Relaxed structures from a DFT study of the asymmetric 33.6° grain boundary (-2 -13 5)/(-3 -3 2) (Σ33) in CsCl-type RhAl

They can include metastable forms and reference structures, such as a clean host or a free molecule. Learned potentials proposed many of the starting structures, and made any amorphous part.

A form of the boundary (152 Al and 152 Rh atoms), relaxed in r2SCAN:
304
Lattice="9.8787 0 0.0083 0 12.6369 -0.0016 3.6375 5.5073 33.0599" pbc="T T T"
Rh 2.697 2.458 0.113
Al 7.629 2.454 0.103
Al 3.146 7.379 0.312
Rh 8.089 7.382 0.327
Rh 3.599 12.289 0.538
Al 8.531 12.286 0.534
Al 4.048 4.56 0.745
Rh 8.981 4.561 0.725
Rh 4.49 9.482 0.943
Al 9.436 9.488 0.967
Al 4.944 1.758 1.176
Rh 9.884 1.757 1.158
Al 0.456 6.682 1.377
Rh 5.397 6.678 1.366
Rh 0.91 11.586 1.582
Al 5.844 11.583 1.606
Al 1.355 3.86 1.815
Rh 6.291 3.866 1.803
Rh 1.808 8.788 2.02
Al 6.75 8.803 2.017
Al 2.258 1.063 2.234
Rh 7.179 1.053 2.196
Rh 2.707 5.976 2.408
Al 7.646 5.992 2.427
Rh 8.1 10.887 2.634
Al 3.163 10.881 2.69
Rh 3.614 3.169 2.862
Al 8.546 3.153 2.864
Al 4.071 8.083 3.084
Rh 9.007 8.1 3.096
Rh 4.503 13.004 3.299
Al 9.449 13.01 3.289
Rh 9.878 5.289 3.44
Al 4.938 5.292 3.501
Rh 5.408 10.179 3.68
Al 0.472 10.196 3.757
Rh 0.934 2.47 3.909
Al 5.86 2.434 3.996
Al 1.397 7.4 4.137
Rh 6.328 7.417 4.106
Rh 1.832 12.321 4.339
Al 6.779 12.34 4.362
Rh 7.195 4.608 4.497
Al 2.242 4.614 4.554
Rh 2.764 9.452 4.782
Al 7.698 9.465 4.847
Rh 8.115 1.781 4.891
Al 3.145 1.765 5.032
Rh 3.665 6.704 5.214
Al 8.569 6.736 5.259
Rh 9.043 11.646 5.368
Al 4.084 11.667 5.452
Rh 4.502 3.901 5.616
Al 9.41 3.917 5.574
Rh 9.973 8.771 5.921
Al 5.064 8.705 5.971
Rh 0.953 6.065 6.111
Al 10.399 1.035 6.217
Rh 5.464 1.078 6.19
Al 5.928 6.044 6.157
Al 1.419 10.866 6.332
Rh 6.344 10.875 6.3
Rh 1.664 3.352 6.651
Al 6.697 3.374 6.659
Rh 8.169 5.312 7.227
Rh 7.279 8.078 7.173
Al 3.271 5.228 7.301
Al 2.427 8.008 7.308
Rh 3.786 10.205 7.428
Al 8.717 10.251 7.408
Al 3.755 2.362 7.55
Rh 8.742 2.372 7.481
Al 2.77 12.339 8.105
Rh 7.682 12.377 8.059
Al 9.635 7.825 8.531
Al 6.357 1.694 8.645
Rh 1.216 9.996 8.615
Al 6.201 10.107 8.603
Rh 1.445 1.612 8.715
Rh 1.436 5.95 8.73
Al 6.363 5.97 8.74
Al 9.935 3.881 8.981
Rh 4.915 7.988 9.148
Al 9.909 12.24 9.117
Rh 4.94 3.821 9.206
Rh 4.951 12.255 9.25
Al 3.611 5.929 9.9
Rh 8.602 5.943 9.923
Al 3.559 10.082 9.877
Rh 8.523 10.083 9.875
Al 3.604 1.686 10.026
Rh 8.608 1.675 10.017
Al 7.271 3.807 10.342
Al 7.204 8.025 10.362
Rh 2.254 3.801 10.548
Rh 2.258 8.015 10.519
Al 7.242 12.221 10.481
Rh 2.243 12.173 10.573
Rh 5.864 10.118 11.145
Al 10.768 10.084 11.12
Rh 5.872 5.924 11.152
Al 10.803 5.919 11.152
Al 10.814 14.334 11.167
Rh 5.871 14.351 11.159
Al 4.516 3.813 11.724
Al 4.498 8.02 11.689
Al 4.529 12.218 11.741
Rh 9.457 3.803 11.787
Rh 9.437 8.03 11.776
Rh 9.467 12.207 11.829
Rh 3.189 5.91 12.439
Al 8.122 5.916 12.383
Rh 3.179 10.122 12.428
Al 8.108 10.114 12.393
Al 8.122 14.337 12.43
Rh 3.176 14.322 12.473
Al 1.825 3.808 13.009
Rh 6.76 3.81 13.026
Al 1.82 8.019 12.994
Rh 6.748 8.018 13.031
Al 1.824 12.213 13.061
Rh 6.764 12.229 13.051
Al 5.424 5.915 13.669
Rh 10.365 5.915 13.684
Al 5.418 10.118 13.669
Rh 10.363 10.116 13.697
Al 5.429 14.338 13.677
Rh 10.37 14.335 13.713
Rh 4.076 3.803 14.315
Al 9.013 3.809 14.281
Rh 4.072 8.021 14.307
Al 9.009 8.018 14.269
Rh 4.081 12.225 14.325
Al 9.014 12.223 14.31
Al 2.73 5.916 14.939
Rh 7.668 5.912 14.936
Al 2.73 10.117 14.949
Rh 7.665 10.121 14.947
Al 2.731 14.333 14.97
Rh 7.67 14.337 14.955
Al 6.323 3.806 15.557
Rh 11.262 3.81 15.574
Al 6.319 8.019 15.56
Rh 11.259 8.017 15.572
Al 6.324 12.227 15.58
Rh 11.262 12.223 15.592
Rh 4.977 5.913 16.208
Al 9.911 5.915 16.205
Rh 4.98 10.124 16.223
Al 9.914 10.117 16.219
Rh 4.98 14.333 16.221
Al 9.915 14.336 16.222
Al 3.629 3.804 16.835
Rh 8.564 3.807 16.836
Al 3.63 8.023 16.838
Rh 8.564 8.017 16.834
Rh 8.567 12.227 16.85
Al 3.633 12.225 16.852
Rh 2.282 5.917 17.465
Al 7.221 5.913 17.478
Rh 2.285 10.123 17.485
Al 7.225 10.121 17.497
Rh 2.282 14.33 17.484
Al 7.222 14.334 17.501
Rh 5.874 3.803 18.102
Al 10.813 3.807 18.087
Rh 5.879 8.019 18.11
Al 10.814 8.023 18.108
Rh 5.876 12.228 18.122
Al 10.815 12.224 18.119
Al 4.53 5.917 18.747
Rh 9.463 5.915 18.732
Rh 9.468 14.337 18.742
Al 4.535 10.122 18.788
Rh 9.472 10.119 18.75
Al 4.531 14.332 18.776
Rh 3.174 3.805 19.345
Al 8.115 3.802 19.381
Rh 3.181 8.024 19.36
Al 8.126 8.022 19.389
Rh 3.179 12.225 19.374
Al 8.12 12.225 19.389
Rh 6.78 5.911 20.006
Al 11.72 5.927 19.996
Rh 6.796 10.122 20.026
Rh 6.784 14.33 20.032
Al 11.719 14.332 20.049
Al 11.724 10.121 20.064
Al 5.423 3.803 20.628
Rh 10.368 3.818 20.585
Rh 10.365 8.018 20.63
Rh 10.355 12.23 20.618
Al 5.436 8.026 20.665
Al 5.422 12.224 20.674
Rh 4.077 5.933 21.229
Al 9.015 5.922 21.317
Rh 4.107 10.11 21.281
Rh 4.087 14.337 21.27
Al 9.029 14.327 21.333
Al 9.046 10.12 21.368
Al 2.731 3.806 21.89
Rh 7.673 3.789 21.898
Rh 7.68 8.022 21.912
Al 2.776 8.056 21.938
Al 2.741 12.221 21.905
Rh 7.672 12.216 21.905
Rh 11.301 5.967 22.485
Rh 11.286 10.125 22.538
Rh 11.29 14.339 22.509
Al 6.302 5.92 22.577
Al 6.34 10.115 22.695
Al 6.273 14.333 22.715
Rh 4.936 16.465 23.041
Al 9.941 16.454 23.032
Rh 4.943 12.197 23.134
Rh 5.022 8.057 23.182
Al 9.985 8.058 23.18
Al 9.933 12.211 23.157
Rh 8.593 5.885 23.808
Al 3.636 5.9 23.941
Rh 8.629 10.152 23.91
Rh 8.604 14.319 23.851
Al 3.609 14.259 24.076
Al 7.181 12.17 24.317
Rh 12.108 12.19 24.327
Rh 12.099 16.528 24.342
Rh 12.328 8.144 24.443
Al 7.187 16.446 24.412
Al 7.343 8.033 24.454
Al 3.909 10.315 24.526
Rh 5.862 5.763 24.998
Al 10.774 5.801 24.952
Al 9.789 15.778 25.508
Al 4.827 7.889 25.649
Rh 9.758 7.935 25.63
Rh 4.802 15.768 25.576
Al 11.117 10.132 25.75
Rh 5.376 12.828 25.831
Al 10.273 12.912 25.756
Rh 6.265 10.062 25.885
Al 6.848 14.766 26.399
Rh 11.88 14.788 26.406
Al 12.125 7.274 26.725
Rh 7.2 7.265 26.758
Al 3.146 17.105 26.84
Al 7.616 12.096 26.9
Rh 12.591 12.075 26.947
Rh 8.08 17.062 26.868
Rh 3.571 9.369 27.137
Al 8.48 9.435 27.087
Rh 9.042 14.239 27.441
Al 4.134 14.223 27.484
Al 9.46 6.473 27.606
Rh 4.501 6.494 27.69
Al 4.976 11.404 27.798
Rh 9.879 11.436 27.843
Al 10.4 16.375 28.025
Al 5.846 8.675 28.21
Rh 5.429 16.359 28.166
Rh 10.78 8.688 28.275
Al 11.302 13.526 28.504
Rh 6.349 13.532 28.561
Al 6.765 5.8 28.695
Rh 11.712 5.819 28.718
Al 12.148 10.74 28.921
Rh 7.216 10.723 28.952
Al 7.684 15.706 29.062
Rh 12.61 15.67 29.149
Al 13.072 7.944 29.3
Rh 8.137 7.961 29.378
Al 8.606 12.848 29.557
Rh 3.666 12.851 29.618
Al 4.095 5.13 29.768
Rh 9.042 5.136 29.759
Rh 4.537 10.04 29.961
Al 9.473 10.057 29.974
Al 4.998 14.987 30.193
Rh 9.93 14.971 30.196
Rh 5.444 7.253 30.423
Al 10.381 7.259 30.367
Al 5.898 12.148 30.63
Rh 10.837 12.164 30.65
Al 11.286 17.077 30.823
Rh 6.366 17.088 30.861
Al 6.794 9.337 31.041
Rh 11.736 9.352 31.037
Al 12.19 14.281 31.242
Rh 7.253 14.274 31.254
Al 7.7 6.557 31.451
Rh 12.634 6.554 31.475
Rh 8.147 11.462 31.692
Al 13.088 11.458 31.681
Rh 3.66 16.383 31.899
Al 8.6 16.382 31.881
Al 4.109 8.652 32.09
Rh 9.054 8.658 32.115
Rh 4.563 13.579 32.332
Al 9.496 13.58 32.313
Al 5.013 5.854 32.524
Rh 9.945 5.851 32.519
Rh 5.455 10.758 32.731
Al 10.398 10.761 32.745
Rh 10.848 15.682 32.944
Al 5.915 15.686 32.955
